Relaxed structures from a DFT study of an adlayer of CH3 on Al-terminated Al3Ti(110)

They can include metastable forms and reference structures, such as a clean host or a free molecule. Learned potentials proposed many of the starting structures, and made any amorphous part.

A slab (Al66C8H24Ti18), relaxed in rev-vdW-DF2 with the first 48 atoms held:
116
Lattice="10.842 0 0 -2.7105 12.9145 0 0 0 25" pbc="T T F"
Al 1.355 2.152 6
Al 4.066 2.152 6
Al 6.776 2.152 6
Al 9.487 2.152 6
Al -1.355 6.457 6
Al 1.355 6.457 6
Al 4.066 6.457 6
Al 6.776 6.457 6
Al -1.355 10.762 6
Al 1.355 10.762 6
Al 4.066 10.762 6
Al 6.776 10.762 6
Al 0 0 7.355
Ti 2.711 0 7.355
Al 5.421 0 7.355
Ti 8.132 0 7.355
Ti 0 4.305 7.355
Al 2.71 4.305 7.355
Ti 5.421 4.305 7.355
Al 8.132 4.305 7.355
Al 0 8.61 7.355
Ti 2.711 8.61 7.355
Al 5.421 8.61 7.355
Ti 8.131 8.61 7.355
Al 1.355 2.152 8.71
Al 4.066 2.152 8.71
Al 6.776 2.152 8.71
Al 9.487 2.152 8.71
Al -1.355 6.457 8.71
Al 1.355 6.457 8.71
Al 4.066 6.457 8.71
Al 6.776 6.457 8.71
Al -1.355 10.762 8.71
Al 1.355 10.762 8.71
Al 4.066 10.762 8.71
Al 6.776 10.762 8.71
Ti 0 0 10.066
Al 2.711 0 10.066
Ti 5.421 0 10.066
Al 8.132 0 10.066
Al 0 4.305 10.066
Ti 2.71 4.305 10.066
Al 5.421 4.305 10.066
Ti 8.132 4.305 10.066
Ti 0 8.61 10.066
Al 2.711 8.61 10.066
Ti 5.421 8.61 10.066
Al 8.131 8.61 10.066
Al 9.488 2.16 11.331
Al 6.772 6.453 11.289
Al 1.349 10.762 11.322
Al 6.774 10.758 11.324
Al 4.087 2.138 11.449
Al 6.81 2.151 11.381
Al 1.351 6.475 11.435
Al 9.466 6.455 11.442
Al 1.366 2.164 11.468
Al 4.064 6.448 11.469
Al -1.358 10.754 11.491
Al 4.058 10.767 11.465
Ti -0.01 4.323 12.731
Ti 5.461 4.276 12.721
Ti 2.688 8.623 12.741
Ti 8.086 8.597 12.732
Ti 5.458 12.876 12.709
Al 8.149 4.322 12.846
Ti 0.028 12.91 12.759
Al 0.041 0.009 13.034
Al 5.466 0.013 12.956
Al 2.725 4.29 13.008
Al -0.05 8.561 12.957
Al 5.368 8.62 12.99
Al 6.768 6.446 13.856
Al 6.791 10.749 13.918
Al 1.348 10.758 13.909
Al 9.467 2.187 13.954
Al 6.845 2.195 14.057
Al 1.338 6.459 14.219
Al 4.133 2.127 14.291
Al 1.325 2.174 14.303
Al 9.432 6.34 14.289
Al 4.118 6.398 14.286
Al 4.067 10.738 14.333
Al -1.35 10.741 14.358
C 8.03 2.103 15.811
H 9.113 2.157 16.072
C 1.26 7.154 16.121
C 9.007 6.088 16.247
H 7.704 1.146 16.252
C 4.392 1.769 16.265
C 1.122 2.488 16.289
C 4.385 6.21 16.274
H 0.349 7.751 16.274
H 2.126 7.802 16.32
C 4.014 10.839 16.341
H 7.595 2.947 16.373
H 8.052 5.551 16.377
C -1.328 10.696 16.367
H 5.328 1.222 16.456
H 0.257 3.135 16.506
H 5.305 5.644 16.491
H 3.569 1.155 16.659
H 2.013 2.993 16.691
H -1.047 5.499 16.743
H 3.543 5.671 16.734
H 3.28 11.596 16.664
H 0.995 1.539 16.836
H 4.429 2.713 16.833
H 8.919 7.056 16.765
H 4.467 7.196 16.759
H -2.032 9.944 16.757
H 3.7 9.87 16.763
H -0.326 10.467 16.762
H 4.991 11.103 16.777
H -1.626 11.684 16.757
H 1.262 6.331 16.852

A slab (Al66C8H24Ti18), relaxed in rev-vdW-DF2 with the first 48 atoms held:
116
Lattice="10.842 0 0 -2.7105 12.9145 0 0 0 25" pbc="T T F"
Al 1.355 2.152 6
Al 4.066 2.152 6
Al 6.776 2.152 6
Al 9.487 2.152 6
Al -1.355 6.457 6
Al 1.355 6.457 6
Al 4.066 6.457 6
Al 6.776 6.457 6
Al -1.355 10.762 6
Al 1.355 10.762 6
Al 4.066 10.762 6
Al 6.776 10.762 6
Al 0 0 7.355
Ti 2.711 0 7.355
Al 5.421 0 7.355
Ti 8.132 0 7.355
Ti 0 4.305 7.355
Al 2.71 4.305 7.355
Ti 5.421 4.305 7.355
Al 8.132 4.305 7.355
Al 0 8.61 7.355
Ti 2.711 8.61 7.355
Al 5.421 8.61 7.355
Ti 8.131 8.61 7.355
Al 1.355 2.152 8.71
Al 4.066 2.152 8.71
Al 6.776 2.152 8.71
Al 9.487 2.152 8.71
Al -1.355 6.457 8.71
Al 1.355 6.457 8.71
Al 4.066 6.457 8.71
Al 6.776 6.457 8.71
Al -1.355 10.762 8.71
Al 1.355 10.762 8.71
Al 4.066 10.762 8.71
Al 6.776 10.762 8.71
Ti 0 0 10.066
Al 2.711 0 10.066
Ti 5.421 0 10.066
Al 8.132 0 10.066
Al 0 4.305 10.066
Ti 2.71 4.305 10.066
Al 5.421 4.305 10.066
Ti 8.132 4.305 10.066
Ti 0 8.61 10.066
Al 2.711 8.61 10.066
Ti 5.421 8.61 10.066
Al 8.131 8.61 10.066
Al 1.351 6.459 11.322
Al 6.774 6.458 11.322
Al 6.776 10.767 11.285
Al 4.064 2.147 11.361
Al 1.398 2.158 11.351
Al 9.521 2.155 11.444
Al 1.343 10.744 11.429
Al 6.779 2.141 11.456
Al 4.066 6.462 11.467
Al 9.48 6.457 11.494
Al -1.374 10.779 11.453
Al 4.073 10.76 11.464
Ti 8.17 0.022 12.73
Ti 0.053 4.323 12.732
Ti 5.441 4.297 12.739
Ti 2.691 8.601 12.732
Ti 8.092 8.615 12.736
Ti 0.02 12.88 12.738
Al 2.753 4.381 12.91
Al 0.027 0.062 12.95
Al 8.17 4.213 13.019
Al 5.376 8.596 12.979
Al -0.046 8.664 12.954
Al 2.734 12.86 12.988
Al 6.782 10.776 13.845
Al 6.779 6.421 13.906
Al 1.34 6.479 13.918
Al 1.417 2.205 13.959
Al 4.081 2.219 13.97
Al 1.358 10.723 14.225
Al 6.767 2.028 14.323
Al 9.564 2.183 14.317
Al -1.352 6.478 14.345
Al 4.061 6.491 14.334
Al -1.401 10.833 14.291
Al 4.134 10.802 14.286
C 2.726 1.708 15.639
H 2.837 0.628 15.826
C 1.301 10.091 16.149
H 1.803 2.028 16.169
H 3.51 2.248 16.208
C -1.838 11.074 16.249
C 6.467 1.802 16.307
C 9.819 2.285 16.32
C 4.053 6.439 16.343
H 2.155 9.429 16.349
H 0.379 9.522 16.335
C 4.484 10.867 16.271
C 9.462 6.52 16.353
H 8.086 11.673 16.369
H 5.537 1.245 16.506
H 5.446 11.352 16.498
H -0.147 2.898 16.586
H 4.126 5.396 16.691
H 9.285 5.503 16.738
H 4.925 6.985 16.742
H 8.668 7.18 16.736
H 4.504 9.849 16.692
H -2.008 10.099 16.733
H 7.285 1.224 16.762
H 9.941 1.284 16.766
H 6.399 2.777 16.817
H 8.946 2.761 16.789
H -0.417 6.871 16.758
H 3.146 6.889 16.775
H 3.696 11.439 16.784
H -1.03 11.588 16.792
H 1.34 10.93 16.863

A slab (Al66C10H30Ti18), relaxed in rev-vdW-DF2 with the first 48 atoms held:
124
Lattice="10.842 0 0 -2.7105 12.9145 0 0 0 25" pbc="T T F"
Al 1.355 2.152 6
Al 4.066 2.152 6
Al 6.776 2.152 6
Al 9.487 2.152 6
Al -1.355 6.457 6
Al 1.355 6.457 6
Al 4.066 6.457 6
Al 6.776 6.457 6
Al -1.355 10.762 6
Al 1.355 10.762 6
Al 4.066 10.762 6
Al 6.776 10.762 6
Al 0 0 7.355
Ti 2.711 0 7.355
Al 5.421 0 7.355
Ti 8.132 0 7.355
Ti 0 4.305 7.355
Al 2.71 4.305 7.355
Ti 5.421 4.305 7.355
Al 8.132 4.305 7.355
Al 0 8.61 7.355
Ti 2.711 8.61 7.355
Al 5.421 8.61 7.355
Ti 8.131 8.61 7.355
Al 1.355 2.152 8.71
Al 4.066 2.152 8.71
Al 6.776 2.152 8.71
Al 9.487 2.152 8.71
Al -1.355 6.457 8.71
Al 1.355 6.457 8.71
Al 4.066 6.457 8.71
Al 6.776 6.457 8.71
Al -1.355 10.762 8.71
Al 1.355 10.762 8.71
Al 4.066 10.762 8.71
Al 6.776 10.762 8.71
Ti 0 0 10.066
Al 2.711 0 10.066
Ti 5.421 0 10.066
Al 8.132 0 10.066
Al 0 4.305 10.066
Ti 2.71 4.305 10.066
Al 5.421 4.305 10.066
Ti 8.132 4.305 10.066
Ti 0 8.61 10.066
Al 2.711 8.61 10.066
Ti 5.421 8.61 10.066
Al 8.131 8.61 10.066
Al 1.39 2.158 11.325
Al 6.764 6.464 11.277
Al 9.526 2.141 11.435
Al 4.058 2.163 11.374
Al 6.78 2.169 11.427
Al 1.361 6.454 11.427
Al 1.366 10.722 11.369
Al 6.772 10.745 11.425
Al -1.343 10.754 11.43
Al 9.467 6.43 11.453
Al 4.074 6.495 11.457
Al 4.045 10.793 11.465
Ti 8.182 0.066 12.749
Ti 0.027 4.266 12.711
Ti 5.439 4.314 12.719
Ti 8.114 8.597 12.711
Ti 0.044 12.878 12.699
Ti 2.686 8.629 12.839
Al 5.457 0.07 12.914
Al 2.742 4.38 12.858
Al -0.046 8.513 12.904
Al 5.393 8.685 12.947
Al 8.162 4.193 12.992
Al -2.672 12.889 13.005
Al 6.777 6.443 13.831
Al 1.429 2.176 13.942
Al 4.056 2.235 14.028
Al 1.382 10.808 13.986
Al 1.341 6.313 14.19
Al 6.834 10.721 14.198
Al -1.299 10.812 14.24
Al 4.159 11.003 14.219
Al 6.763 2.114 14.313
Al 9.576 2.148 14.327
Al 4.127 6.487 14.27
Al 9.429 6.475 14.27
H 2.478 8.567 15.146
C 1.759 9.393 15.401
H 0.823 8.913 15.718
C 2.855 2.023 15.768
H 1.789 1.85 16.037
C 1.416 5.773 16.14
C 6.723 10.055 16.109
C 3.947 11.582 16.141
H 3.343 1.118 16.169
C 4.551 6.64 16.238
C -1.065 11.04 16.237
C 9.804 2.195 16.335
C 6.479 2.294 16.305
H 2.341 5.213 16.337
C 9.086 6.508 16.257
H 7.564 9.372 16.297
H 5.791 9.495 16.267
H 2.216 9.899 16.263
H 2.991 12.108 16.295
H 3.148 2.906 16.359
H 0.566 5.113 16.361
H 5.523 7.14 16.389
H 4.757 12.297 16.355
H 8.097 6.931 16.493
H -0.089 11.487 16.483
H 5.468 2.007 16.629
H 6.626 3.353 16.577
H -1.848 11.718 16.615
H -0.042 2.535 16.655
H 9.131 5.491 16.678
H 4.621 5.642 16.7
H 9.623 1.2 16.775
H 9.078 2.897 16.772
H 1.382 6.63 16.829
H -1.002 7.123 16.772
H 3.79 7.222 16.781
H -1.151 10.088 16.782
H 6.767 10.875 16.842
H 7.189 1.682 16.878
H 4.023 10.76 16.867

A slab (Al66C10H30Ti18), relaxed in rev-vdW-DF2 with the first 48 atoms held:
124
Lattice="10.842 0 0 -2.7105 12.9145 0 0 0 25" pbc="T T F"
Al 1.355 2.152 6
Al 4.066 2.152 6
Al 6.776 2.152 6
Al 9.487 2.152 6
Al -1.355 6.457 6
Al 1.355 6.457 6
Al 4.066 6.457 6
Al 6.776 6.457 6
Al -1.355 10.762 6
Al 1.355 10.762 6
Al 4.066 10.762 6
Al 6.776 10.762 6
Al 0 0 7.355
Ti 2.711 0 7.355
Al 5.421 0 7.355
Ti 8.132 0 7.355
Ti 0 4.305 7.355
Al 2.71 4.305 7.355
Ti 5.421 4.305 7.355
Al 8.132 4.305 7.355
Al 0 8.61 7.355
Ti 2.711 8.61 7.355
Al 5.421 8.61 7.355
Ti 8.131 8.61 7.355
Al 1.355 2.152 8.71
Al 4.066 2.152 8.71
Al 6.776 2.152 8.71
Al 9.487 2.152 8.71
Al -1.355 6.457 8.71
Al 1.355 6.457 8.71
Al 4.066 6.457 8.71
Al 6.776 6.457 8.71
Al -1.355 10.762 8.71
Al 1.355 10.762 8.71
Al 4.066 10.762 8.71
Al 6.776 10.762 8.71
Ti 0 0 10.066
Al 2.711 0 10.066
Ti 5.421 0 10.066
Al 8.132 0 10.066
Al 0 4.305 10.066
Ti 2.71 4.305 10.066
Al 5.421 4.305 10.066
Ti 8.132 4.305 10.066
Ti 0 8.61 10.066
Al 2.711 8.61 10.066
Ti 5.421 8.61 10.066
Al 8.131 8.61 10.066
Al 9.477 2.159 11.281
Al 1.365 10.756 11.282
Al 4.078 2.139 11.436
Al 1.363 6.444 11.425
Al 4.074 6.42 11.375
Al 9.472 6.436 11.423
Al -1.322 10.743 11.437
Al 4.061 10.772 11.449
Al 6.785 10.796 11.417
Al 1.345 2.129 11.454
Al 6.785 2.184 11.464
Al 6.746 6.495 11.461
Ti 8.156 0.02 12.721
Ti -0.024 4.291 12.708
Ti 2.724 8.591 12.712
Ti 8.165 8.667 12.734
Ti 0.022 12.863 12.716
Ti 5.393 4.326 12.845
Al 5.466 0.031 12.929
Al 2.662 4.21 12.905
Al 0.014 8.525 12.945
Al 5.439 8.711 12.925
Al -2.669 12.848 12.947
Al 8.098 4.37 12.95
Al 9.489 2.146 13.841
Al 1.376 10.749 13.842
Al 4.075 6.513 13.993
Al 4.047 2.022 14.181
Al -1.31 6.388 14.213
Al 1.396 6.479 14.237
Al 6.854 6.671 14.19
Al 6.795 10.796 14.223
Al 1.292 2.178 14.281
Al 6.837 2.166 14.276
Al -1.286 10.667 14.293
Al 4.024 10.749 14.268
H 5.205 4.264 15.129
C 4.5 5.098 15.398
H 3.57 4.622 15.738
C 4.129 1.43 16.116
C 6.62 7.389 16.067
C 6.863 11.48 16.128
C 7.247 2.364 16.243
H 4.98 5.6 16.25
C 9.385 5.831 16.152
C 1.651 6.712 16.23
H 5.642 7.883 16.186
H 7.402 8.15 16.222
H 3.264 0.786 16.329
H 5.038 0.836 16.285
C 0.98 2.254 16.27
H 8.46 5.262 16.319
C -0.876 10.404 16.251
C 3.707 10.616 16.256
H 7.791 12.045 16.296
H 6.018 12.159 16.31
H 8.217 2.866 16.394
H -0.609 5.175 16.396
H 0.05 9.815 16.368
H 0.007 2.714 16.507
H 2.607 7.204 16.466
H 2.76 10.104 16.483
H 0.843 7.35 16.622
H 0.996 1.247 16.714
H 7.306 1.378 16.729
H 4.518 10.05 16.74
H 3.671 11.618 16.712
H 4.124 2.27 16.826
H 1.76 2.855 16.763
H 6.479 2.96 16.762
H 1.614 5.75 16.764
H 9.396 6.691 16.839
H -1.686 9.861 16.76
H -0.727 11.367 16.765
H 6.732 6.627 16.853
H 6.818 10.659 16.86

A slab (Al66C10H30Ti18), relaxed in rev-vdW-DF2 with the first 48 atoms held:
124
Lattice="10.842 0 0 -2.7105 12.9145 0 0 0 25" pbc="T T F"
Al 1.355 2.152 6
Al 4.066 2.152 6
Al 6.776 2.152 6
Al 9.487 2.152 6
Al -1.355 6.457 6
Al 1.355 6.457 6
Al 4.066 6.457 6
Al 6.776 6.457 6
Al -1.355 10.762 6
Al 1.355 10.762 6
Al 4.066 10.762 6
Al 6.776 10.762 6
Al 0 0 7.355
Ti 2.711 0 7.355
Al 5.421 0 7.355
Ti 8.132 0 7.355
Ti 0 4.305 7.355
Al 2.71 4.305 7.355
Ti 5.421 4.305 7.355
Al 8.132 4.305 7.355
Al 0 8.61 7.355
Ti 2.711 8.61 7.355
Al 5.421 8.61 7.355
Ti 8.131 8.61 7.355
Al 1.355 2.152 8.71
Al 4.066 2.152 8.71
Al 6.776 2.152 8.71
Al 9.487 2.152 8.71
Al -1.355 6.457 8.71
Al 1.355 6.457 8.71
Al 4.066 6.457 8.71
Al 6.776 6.457 8.71
Al -1.355 10.762 8.71
Al 1.355 10.762 8.71
Al 4.066 10.762 8.71
Al 6.776 10.762 8.71
Ti 0 0 10.066
Al 2.711 0 10.066
Ti 5.421 0 10.066
Al 8.132 0 10.066
Al 0 4.305 10.066
Ti 2.71 4.305 10.066
Al 5.421 4.305 10.066
Ti 8.132 4.305 10.066
Ti 0 8.61 10.066
Al 2.711 8.61 10.066
Ti 5.421 8.61 10.066
Al 8.131 8.61 10.066
Al 6.79 2.14 11.29
Al 6.754 10.752 11.278
Al 1.366 2.162 11.432
Al 9.479 2.167 11.443
Al -1.351 6.48 11.438
Al 1.377 6.498 11.36
Al 6.766 6.466 11.434
Al 1.336 10.743 11.428
Al 4.047 10.755 11.43
Al 4.118 2.093 11.452
Al -1.393 10.777 11.462
Al 4.074 6.439 11.59
Ti 8.132 0.006 12.709
Ti 5.484 4.23 12.693
Ti 0.059 4.327 12.748
Ti 8.089 8.623 12.737
Ti -0.007 12.9 12.73
Ti 2.671 8.609 12.765
Al 5.398 8.671 12.832
Al 8.193 4.372 12.92
Al -0.056 8.659 12.927
Al 2.72 12.792 12.925
Al -0.006 0.124 12.96
Al 2.77 4.127 12.971
Al 6.782 10.808 13.837
Al 6.769 2.156 13.857
Al 1.431 6.345 13.951
Al 6.585 6.421 14.135
Al 1.324 10.764 14.242
Al 4.13 10.768 14.245
Al 4.102 1.834 14.321
Al 1.352 2.118 14.296
Al 9.438 2.237 14.253
Al -1.307 6.432 14.254
Al -1.42 10.907 14.29
H 3.112 8.39 14.822
Al 4.816 4.503 15.121
C 2.61 7.428 15.141
H 3.443 6.822 15.522
C 6.453 7.281 15.962
H 1.978 7.733 15.991
H 7.138 8.142 16.009
H 5.434 7.665 16.127
H 5.51 0.779 16.243
C 4.548 1.32 16.234
C 8.881 2.264 16.2
C 1.223 10.4 16.228
C 4.524 10.787 16.228
C -1.923 11.14 16.234
C 1.313 2.357 16.299
C -1.173 6.508 16.261
H 7.939 11.638 16.332
H 7.803 2.452 16.353
H 0.389 9.716 16.443
H 5.575 11.031 16.449
H 0.824 3.312 16.545
H 3.769 0.618 16.571
H -0.145 6.31 16.602
H 2.145 9.937 16.599
H 9.103 1.285 16.656
H 2.316 2.359 16.741
H 9.023 5.731 16.702
H -1.488 7.483 16.662
H 4.308 9.812 16.693
H 3.902 11.552 16.722
H 0.741 1.544 16.771
H 9.429 3.043 16.751
H 6.707 6.595 16.784
H -1.985 10.172 16.757
H 1.057 11.328 16.794
H -1.183 11.768 16.752
H 4.611 2.133 16.969
C 4.367 4.742 17.029
H 3.399 4.286 17.282
H 4.33 5.805 17.306
H 5.139 4.268 17.658

A slab (Al66C10H30Ti18), relaxed in rev-vdW-DF2 with the first 48 atoms held:
124
Lattice="10.842 0 0 -2.7105 12.9145 0 0 0 25" pbc="T T F"
Al 1.355 2.152 6
Al 4.066 2.152 6
Al 6.776 2.152 6
Al 9.487 2.152 6
Al -1.355 6.457 6
Al 1.355 6.457 6
Al 4.066 6.457 6
Al 6.776 6.457 6
Al -1.355 10.762 6
Al 1.355 10.762 6
Al 4.066 10.762 6
Al 6.776 10.762 6
Al 0 0 7.355
Ti 2.711 0 7.355
Al 5.421 0 7.355
Ti 8.132 0 7.355
Ti 0 4.305 7.355
Al 2.71 4.305 7.355
Ti 5.421 4.305 7.355
Al 8.132 4.305 7.355
Al 0 8.61 7.355
Ti 2.711 8.61 7.355
Al 5.421 8.61 7.355
Ti 8.131 8.61 7.355
Al 1.355 2.152 8.71
Al 4.066 2.152 8.71
Al 6.776 2.152 8.71
Al 9.487 2.152 8.71
Al -1.355 6.457 8.71
Al 1.355 6.457 8.71
Al 4.066 6.457 8.71
Al 6.776 6.457 8.71
Al -1.355 10.762 8.71
Al 1.355 10.762 8.71
Al 4.066 10.762 8.71
Al 6.776 10.762 8.71
Ti 0 0 10.066
Al 2.711 0 10.066
Ti 5.421 0 10.066
Al 8.132 0 10.066
Al 0 4.305 10.066
Ti 2.71 4.305 10.066
Al 5.421 4.305 10.066
Ti 8.132 4.305 10.066
Ti 0 8.61 10.066
Al 2.711 8.61 10.066
Ti 5.421 8.61 10.066
Al 8.131 8.61 10.066
Al 4.058 2.165 11.333
Al 6.761 6.465 11.278
Al 9.521 2.137 11.428
Al 1.393 2.151 11.365
Al 6.777 2.175 11.433
Al 1.357 6.453 11.427
Al 1.367 10.722 11.371
Al 6.772 10.749 11.422
Al -1.34 10.753 11.426
Al 9.463 6.43 11.454
Al 4.069 6.494 11.456
Al 4.044 10.791 11.465
Ti 8.176 0.064 12.746
Ti 0.015 4.255 12.725
Ti 5.429 4.324 12.715
Ti 8.109 8.603 12.712
Ti 0.047 12.877 12.704
Ti 2.682 8.628 12.838
Al 5.46 0.062 12.933
Al 2.733 4.379 12.857
Al -0.051 8.515 12.9
Al 5.388 8.688 12.949
Al 8.158 4.202 12.99
Al -2.668 12.893 12.97
Al 6.77 6.447 13.832
Al 1.426 2.203 14.013
Al 4.054 2.209 13.952
Al 1.377 10.805 13.988
Al 1.335 6.314 14.187
Al 6.828 10.726 14.198
Al -1.305 10.811 14.239
Al 4.156 11.003 14.223
Al 9.563 2.098 14.32
Al 6.751 2.168 14.298
Al 4.12 6.494 14.267
Al 9.421 6.484 14.268
H 2.478 8.56 15.135
C 1.766 9.389 15.398
C 2.682 1.996 15.749
H 0.831 8.912 15.721
H 2.409 0.993 16.113
H 3.731 2.145 16.093
C 1.408 5.765 16.136
C 6.705 10.084 16.117
C 3.928 11.613 16.135
C 4.536 6.657 16.237
C -1.066 11.007 16.24
C 9.841 1.811 16.302
C 6.54 2.575 16.269
H 2.132 2.767 16.318
H 2.337 5.213 16.334
C 9.08 6.51 16.255
H 7.545 9.404 16.319
H 5.772 9.526 16.277
H 2.233 9.889 16.258
H 2.961 12.123 16.274
H 4.725 12.347 16.335
H 5.698 3.267 16.436
H 0.56 5.099 16.352
H 5.506 7.159 16.388
H -0.09 1.218 16.488
H 8.096 6.944 16.492
H -0.092 11.452 16.495
H -1.854 11.665 16.639
H 8.998 1.262 16.747
H 7.444 3.072 16.652
H 9.108 5.489 16.669
H 4.604 5.662 16.707
H 9.948 2.77 16.836
H 1.364 6.619 16.829
H -1 7.111 16.776
H 3.772 7.242 16.773
H -1.142 10.04 16.761
H 6.744 10.915 16.838
H 6.372 1.664 16.866
H 4.017 10.809 16.88

A slab (Al66C12H36Ti18), relaxed in rev-vdW-DF2 with the first 48 atoms held:
132
Lattice="10.842 0 0 -2.7105 12.9145 0 0 0 25" pbc="T T F"
Al 1.355 2.152 6
Al 4.066 2.152 6
Al 6.776 2.152 6
Al 9.487 2.152 6
Al -1.355 6.457 6
Al 1.355 6.457 6
Al 4.066 6.457 6
Al 6.776 6.457 6
Al -1.355 10.762 6
Al 1.355 10.762 6
Al 4.066 10.762 6
Al 6.776 10.762 6
Al 0 0 7.355
Ti 2.711 0 7.355
Al 5.421 0 7.355
Ti 8.132 0 7.355
Ti 0 4.305 7.355
Al 2.71 4.305 7.355
Ti 5.421 4.305 7.355
Al 8.132 4.305 7.355
Al 0 8.61 7.355
Ti 2.711 8.61 7.355
Al 5.421 8.61 7.355
Ti 8.131 8.61 7.355
Al 1.355 2.152 8.71
Al 4.066 2.152 8.71
Al 6.776 2.152 8.71
Al 9.487 2.152 8.71
Al -1.355 6.457 8.71
Al 1.355 6.457 8.71
Al 4.066 6.457 8.71
Al 6.776 6.457 8.71
Al -1.355 10.762 8.71
Al 1.355 10.762 8.71
Al 4.066 10.762 8.71
Al 6.776 10.762 8.71
Ti 0 0 10.066
Al 2.711 0 10.066
Ti 5.421 0 10.066
Al 8.132 0 10.066
Al 0 4.305 10.066
Ti 2.71 4.305 10.066
Al 5.421 4.305 10.066
Ti 8.132 4.305 10.066
Ti 0 8.61 10.066
Al 2.711 8.61 10.066
Ti 5.421 8.61 10.066
Al 8.131 8.61 10.066
Al 1.349 2.139 11.431
Al 6.734 2.179 11.358
Al 9.443 2.176 11.418
Al -1.343 6.476 11.405
Al 4.068 6.472 11.365
Al 6.758 6.463 11.434
Al -1.343 10.774 11.353
Al 4.051 10.769 11.414
Al 6.785 10.788 11.429
Al 4.064 2.113 11.462
Al 1.398 6.424 11.46
Al 1.338 10.713 11.452
Ti 8.079 0.033 12.696
Ti -0.046 4.295 12.692
Ti 8.166 8.622 12.696
Al 10.748 0.095 12.847
Ti 5.42 4.268 12.827
Ti 2.777 8.549 12.799
Al 5.483 8.703 12.826
Ti -0.089 12.829 12.803
Al 2.703 4.225 12.892
Al 8.139 4.399 12.873
Al 0.064 8.502 12.909
Al 2.63 12.838 12.886
Al 6.731 2.047 13.961
Al 4.07 6.38 13.958
Al -1.359 10.605 13.958
Al 3.962 1.922 14.233
Al 1.26 2.342 14.226
Al 9.475 6.443 14.206
Al 6.769 6.565 14.213
Al 1.399 10.575 14.229
Al 4.1 10.895 14.152
Al 9.414 2.04 14.252
Al 1.292 6.128 14.28
Al 6.808 10.615 14.255
H 2.267 0.066 14.976
H 2.995 8.689 14.986
H 5.679 4.342 15.052
C -1.16 12.154 15.242
C 6.441 3.547 15.286
C 3.753 7.902 15.253
H 4.678 8.423 15.524
H -2.111 12.633 15.5
H 7.373 4.058 15.55
C -1.256 7.101 16.117
C 4.013 11.392 16.109
C 4.32 1.486 16.175
C 9.085 1.899 16.243
C 1.374 2.539 16.229
H 6.04 3.069 16.189
C 1.62 5.879 16.248
C 6.484 6.599 16.221
H 3.335 7.442 16.158
C 1.089 10.213 16.194
H -0.73 11.715 16.153
H 5.318 1.045 16.318
H -0.304 7.619 16.286
H 8.774 7.815 16.308
C 7.055 10.548 16.255
H 3.085 11.938 16.316
H 4.856 12.057 16.341
H 0.12 9.723 16.375
H 3.582 0.742 16.51
H 8.103 1.454 16.463
H 2.263 3.116 16.508
H 2.579 5.376 16.45
H 5.509 6.182 16.514
H 8.019 10.082 16.514
H 0.495 3.098 16.572
H 0.818 5.23 16.627
H 6.541 7.632 16.594
H 1.872 9.533 16.562
H 9.851 1.251 16.696
H 9.134 2.879 16.744
H 7.261 6.017 16.734
H 6.259 9.944 16.715
H 7.022 11.547 16.718
H 1.402 1.578 16.76
H 4.234 2.358 16.841
H 9.511 6.279 16.845
H 1.587 6.816 16.823
H 4.058 10.523 16.781
H 1.131 11.124 16.81
